Relaxed structures from a DFT study of the aqueous equilibrium [FeF(H2O)5]²⁺ ⇌ [FeF(OH)(H2O)4]⁺ + H⁺

They can include metastable forms and fragments. Learned potentials proposed many of the starting structures.

A dissolved species (1 F, 1 Fe, 10 H and 5 O atoms, charge +2, sextet), relaxed in B3LYP-D4 in a continuum of water:
17
pbc="F F F"
Fe 0.147 0.384 -0.22
F 0.964 1.748 -1.108
O -1.674 1.337 0.076
O 0.724 1.14 1.616
O 1.838 -0.805 -0.392
O -0.669 -1.25 0.802
O -0.708 -0.396 -1.937
H -1.907 1.582 0.989
H -2.465 0.928 -0.317
H 1.528 1.687 1.654
H 0.761 0.526 2.371
H 2.414 -0.623 -1.155
H 1.74 -1.773 -0.345
H -1.415 -1.066 1.4
H -0.075 -1.855 1.28
H -0.94 -1.341 -1.93
H -0.261 -0.222 -2.784

A dissolved species (1 F, 1 Fe, 10 H and 5 O atoms, charge +2, sextet), relaxed in B3LYP-D4 in a continuum of water:
17
pbc="F F F"
Fe -0.137 0.178 0.472
F -0.29 0.805 2.176
O 1.525 1.341 0.007
O 1.091 -1.36 1.081
O -1.789 -1.072 0.629
O 0.028 -0.574 -1.479
O -1.352 1.639 -0.314
H -1.299 1.822 -1.269
H 1.625 -1.248 1.887
H -2.476 -0.988 -0.057
H 2.38 0.876 -0.036
H -0.317 -1.466 -1.657
H -1.401 2.498 0.141
H 1.653 -1.802 0.422
H -1.599 -2.023 0.715
H 1.467 1.889 -0.795
H 0.892 -0.515 -1.922

A dissolved species (1 F, 1 Fe, 10 H and 5 O atoms, charge +2, sextet), relaxed in B3LYP-D4 in a continuum of water:
17
pbc="F F F"
Fe 0.112 -0.512 -0.027
F 0.294 -2.296 -0.353
O -0.143 0.012 -2.025
O 0.368 -0.715 2.029
O 2.126 -0.143 -0.21
O -1.927 -0.694 0.195
O -0.116 1.534 0.382
H -0.574 2.084 -0.277
H -1.034 0.309 -2.281
H 2.419 0.77 -0.375
H -0.423 -0.576 2.58
H -2.388 -1.421 -0.261
H -0.456 1.798 1.255
H -2.481 0.101 0.101
H 2.659 -0.725 -0.779
H 1.081 -0.19 2.434
H 0.481 0.665 -2.387

A dissolved species (1 F, 1 Fe, 10 H and 5 O atoms, charge +2, sextet), relaxed in B3LYP-D4 in a continuum of water:
17
pbc="F F F"
Fe 0.044 0.204 -0.483
F -0.05 1.085 -2.076
O -0.162 -1.644 -1.356
O 0.202 -0.814 1.348
O 0.234 1.964 0.569
O 2.112 -0.003 -0.568
O -2.007 0.234 -0.128
H -0.466 -2.389 -0.809
H -0.618 -1.71 -2.214
H 1.029 -0.723 1.853
H -0.527 -0.72 1.984
H 0.052 1.952 1.525
H -0.176 2.771 0.209
H 2.626 0.59 0.008
H 2.465 -0.899 -0.425
H -2.308 0.733 0.652
H -2.449 -0.633 -0.09

A dissolved species (1 F, 1 Fe, 10 H and 5 O atoms, charge +2, sextet), relaxed in B3LYP-D4 in a continuum of water:
17
pbc="F F F"
Fe 0.158 0.247 -0.428
F 0.662 0.968 -2.026
O 0.747 1.902 0.638
O -0.48 -1.487 -1.337
O -1.768 1.027 -0.499
O -0.423 -0.595 1.406
O 2.002 -0.641 -0.061
H 1.483 2.439 0.296
H 0.875 1.816 1.599
H -0.778 -1.453 -2.263
H -1.092 -2.074 -0.859
H -1.997 1.679 0.187
H -2.499 0.384 -0.523
H 0.03 -1.404 1.7
H -1.372 -0.729 1.568
H 2.053 -1.602 -0.211
H 2.398 -0.478 0.813

A dissolved species (1 F, 1 Fe, 10 H and 5 O atoms, charge +2, sextet), relaxed in B3LYP-D4 in a continuum of water:
17
pbc="F F F"
Fe -0.291 0.174 0.397
F -1.335 0.915 1.696
O 0.907 -0.678 -1.104
O 0.005 -1.563 1.455
O 1.487 0.944 1.151
O -1.877 -0.752 -0.58
O -0.48 1.837 -0.8
H 1.76 -0.258 -1.306
H 0.491 -0.895 -1.956
H -0.037 -1.536 2.427
H 0.756 -2.134 1.214
H 2.182 0.301 1.378
H 1.917 1.637 0.617
H -1.83 -1.722 -0.656
H -2.092 -0.417 -1.469
H -0.286 1.756 -1.751
H -1.276 2.391 -0.713

A dissolved species with 12 outer waters (1 F, 1 Fe, 34 H and 17 O atoms, charge +2, sextet), relaxed in B3LYP-D4 in a continuum of water:
53
pbc="F F F"
Fe 0.243 1.455 -0.223
F 0.396 2.815 -1.466
O -1.47 2.137 0.651
O 1.266 2.538 1.222
O 2.073 0.657 -0.88
O 0.173 -0.212 1.081
O -0.805 0.293 -1.58
H -1.525 2.113 1.663
H -2.287 1.696 0.306
H 2.224 2.669 0.978
H 1.26 2.101 2.113
H 2.209 0.7 -1.872
H 2.179 -0.296 -0.651
H -0.76 -0.552 1.253
H 0.71 -0.971 0.759
H -0.718 -0.699 -1.506
H -0.617 0.515 -2.545
O 2.456 0.461 -3.499
H 2.759 -0.484 -3.425
H 3.185 0.952 -3.908
O -1.6 2.095 3.268
H -2.205 1.371 3.543
H -0.706 1.776 3.52
O -2.285 -3.475 0.271
H -2.34 -2.677 0.852
H -1.885 -4.167 0.82
O -3.345 0.567 -0.485
H -4.187 0.755 -0.927
H -2.677 0.414 -1.185
O -0.573 -2.388 -1.49
H -0.651 -2.814 -2.357
H -1.216 -2.853 -0.886
O -0.184 0.85 -4.072
H 0.791 0.699 -4.015
H -0.511 0.198 -4.71
O -3.207 -0.106 3.938
H -2.953 -0.575 4.749
H -4.167 0.016 4.009
O 3.162 -2.072 -2.897
H 2.744 -2.123 -2.011
H 2.748 -2.781 -3.412
O 0.963 1.043 3.437
H 0.816 0.3 2.814
H 1.641 0.759 4.068
O 1.807 -2.014 -0.348
H 2.155 -2.751 0.178
H 0.966 -2.325 -0.777
O -2.299 -1.046 1.498
H -2.636 -0.783 2.386
H -2.822 -0.522 0.851
O 3.759 2.612 0.26
H 4.468 2.328 0.857
H 3.482 1.803 -0.218

A dissolved species (1 F, 1 Fe, 9 H and 5 O atoms, charge +1, sextet), relaxed in B3LYP-D4 in a continuum of water:
16
pbc="F F F"
Fe 0.301 -0.61 -0.133
F 1.661 -1.523 -1.013
O -1.136 0.844 0.624
O 1.564 0.116 1.419
O -1.064 -0.807 -1.75
O -0.403 -2 0.871
O 0.948 1.158 -1.215
H -1.144 -1.797 1.463
H 1.288 -0.116 2.322
H 0.692 2.017 -0.84
H -1.1 0.977 1.586
H -1.933 -1.18 -1.524
H 1.73 1.074 1.425
H -2.063 0.629 0.424
H 1.901 1.217 -1.398
H -1.242 0.002 -2.26

A dissolved species (1 F, 1 Fe, 7 H and 4 O atoms, charge +1, sextet), relaxed in B3LYP-D4 in a continuum of water:
13
pbc="F F F"
Fe 0.549 -0.27 0.023
F 1.795 -0.775 1.271
O 0.968 -0.621 -1.713
O 1.328 1.692 0.02
O -1.192 0.635 0.635
O -0.528 -2.064 0.321
H 0.353 -0.373 -2.424
H 1.225 2.213 0.836
H 1.043 2.272 -0.708
H -1.334 1.577 0.434
H -2.039 0.177 0.497
H -1.181 -2.289 -0.365
H -0.986 -2.173 1.173

A dissolved species (1 F, 1 Fe, 9 H and 5 O atoms, charge +1, sextet), relaxed in B3LYP-D4 in a continuum of water:
16
pbc="F F F"
Fe -0.469 0.531 0.173
F -0.678 2.358 -0.103
O -1.878 0.224 1.337
O 0.105 -1.569 0.182
O -1.546 0.004 -1.583
O 1.225 0.668 -1.187
O 0.976 0.76 1.718
H 0.936 -1.771 0.645
H -2.167 -0.739 -1.493
H -2.005 -0.682 1.66
H 1.663 1.536 -1.204
H 0.816 0.239 2.523
H 1.933 0.012 -1.083
H 1.903 0.6 1.473
H 0.188 -1.978 -0.696
H -1.001 -0.194 -2.363

A dissolved species (1 F, 1 Fe, 7 H and 4 O atoms, charge +1, sextet), relaxed in B3LYP-D4 in a continuum of water:
13
pbc="F F F"
Fe 0.577 -0.038 -0.215
F 2.301 -0.229 0.361
O 0.63 -0.11 -2.043
O -0.198 -1.971 -0.081
O 0.245 2.016 -0.238
O -0.304 0.184 1.687
H -0.879 -2.182 0.581
H -0.215 -0.57 2.296
H -0.217 2.473 0.485
H -0.182 -0.063 -2.575
H -1.238 0.454 1.729
H -0.045 2.424 -1.071
H -0.473 -2.388 -0.916

A dissolved species (1 F, 1 Fe, 9 H and 5 O atoms, charge +1, sextet), relaxed in B3LYP-D4 in a continuum of water:
16
pbc="F F F"
Fe 0.318 -0.604 -0.087
F 1.65 -1.549 -0.978
O -1.033 0.903 0.721
O 1.597 -0.021 1.508
O -1.033 -0.667 -1.729
O -0.487 -1.993 0.838
O 1.115 1.173 -1.043
H -1.246 -1.782 1.405
H 1.857 0.915 1.526
H 0.512 1.929 -1.138
H -0.977 1.007 1.686
H -1.911 -1.036 -1.533
H 1.279 -0.232 2.402
H -1.972 0.745 0.528
H 1.521 1.039 -1.915
H -1.19 0.174 -2.191

A dissolved species (1 F, 1 Fe, 9 H and 5 O atoms, charge +1, sextet), relaxed in B3LYP-D4 in a continuum of water:
16
pbc="F F F"
Fe 0.656 0.319 0.002
F 2.196 0.381 -1.041
O 1.341 -1.322 1.164
O -0.431 1.65 -1.253
O 1.075 1.611 1.262
O -0.037 -1.233 -1.358
O -1.261 -0.092 0.951
H 0.999 -2.196 0.909
H 1.205 -1.25 2.124
H -0.859 2.397 -0.802
H -1.11 1.251 -1.822
H 0.423 1.791 1.958
H -0.997 -1.364 -1.429
H 0.29 -1.164 -2.27
H -2.038 0.248 0.477
H -1.451 -1.028 1.128

A dissolved species with 12 outer waters (1 F, 1 Fe, 33 H and 17 O atoms, charge +1, sextet), relaxed in B3LYP-D4 in a continuum of water:
52
pbc="F F F"
Fe 0.137 -0.426 -0.954
F 1.103 -1.787 -1.867
O -0.868 1.209 -0.014
O 1.661 -0.185 0.454
O -1.165 -0.198 -2.567
O -0.934 -1.664 0.028
O 1.176 1.165 -1.967
H -1.505 -1.284 0.727
H 1.509 -0.54 1.377
H 1.54 1.807 -1.319
H -0.719 1.199 0.965
H -1.997 -0.712 -2.432
H 1.94 0.756 0.55
H -1.842 1.089 -0.129
H 1.945 0.903 -2.547
H -1.419 0.743 -2.803
O -1.79 2.299 -3.22
H -0.989 2.825 -3.074
H -2.448 2.644 -2.563
O 3.305 -1.524 4.553
H 3.305 -0.924 5.316
H 4.162 -1.372 4.123
O 3.727 -1.889 -2.226
H 2.763 -1.92 -2.012
H 4.172 -1.785 -1.372
O 3.259 0.479 -3.512
H 3.987 1.113 -3.426
H 3.577 -0.349 -3.072
O -3.603 0.623 -0.145
H -3.627 -0.152 -0.744
H -3.473 0.227 0.748
O -3.146 -1.758 -1.59
H -2.407 -2.02 -0.989
H -3.534 -2.574 -1.94
O 2.198 2.49 0.253
H 3.086 2.879 0.274
H 1.632 3.111 0.74
O -0.561 0.951 2.692
H 0.109 0.253 2.897
H -0.453 1.65 3.353
O -3.68 3.066 -1.4
H -3.375 3.76 -0.797
H -3.706 2.245 -0.856
O 0.167 -3.419 1.745
H -0.209 -2.856 1.016
H 0.866 -3.944 1.328
O 1.164 -1.14 2.877
H 0.836 -2.035 2.61
H 1.936 -1.276 3.476
O -2.695 -0.618 2.101
H -2.019 -0.025 2.505
H -3.099 -1.112 2.83
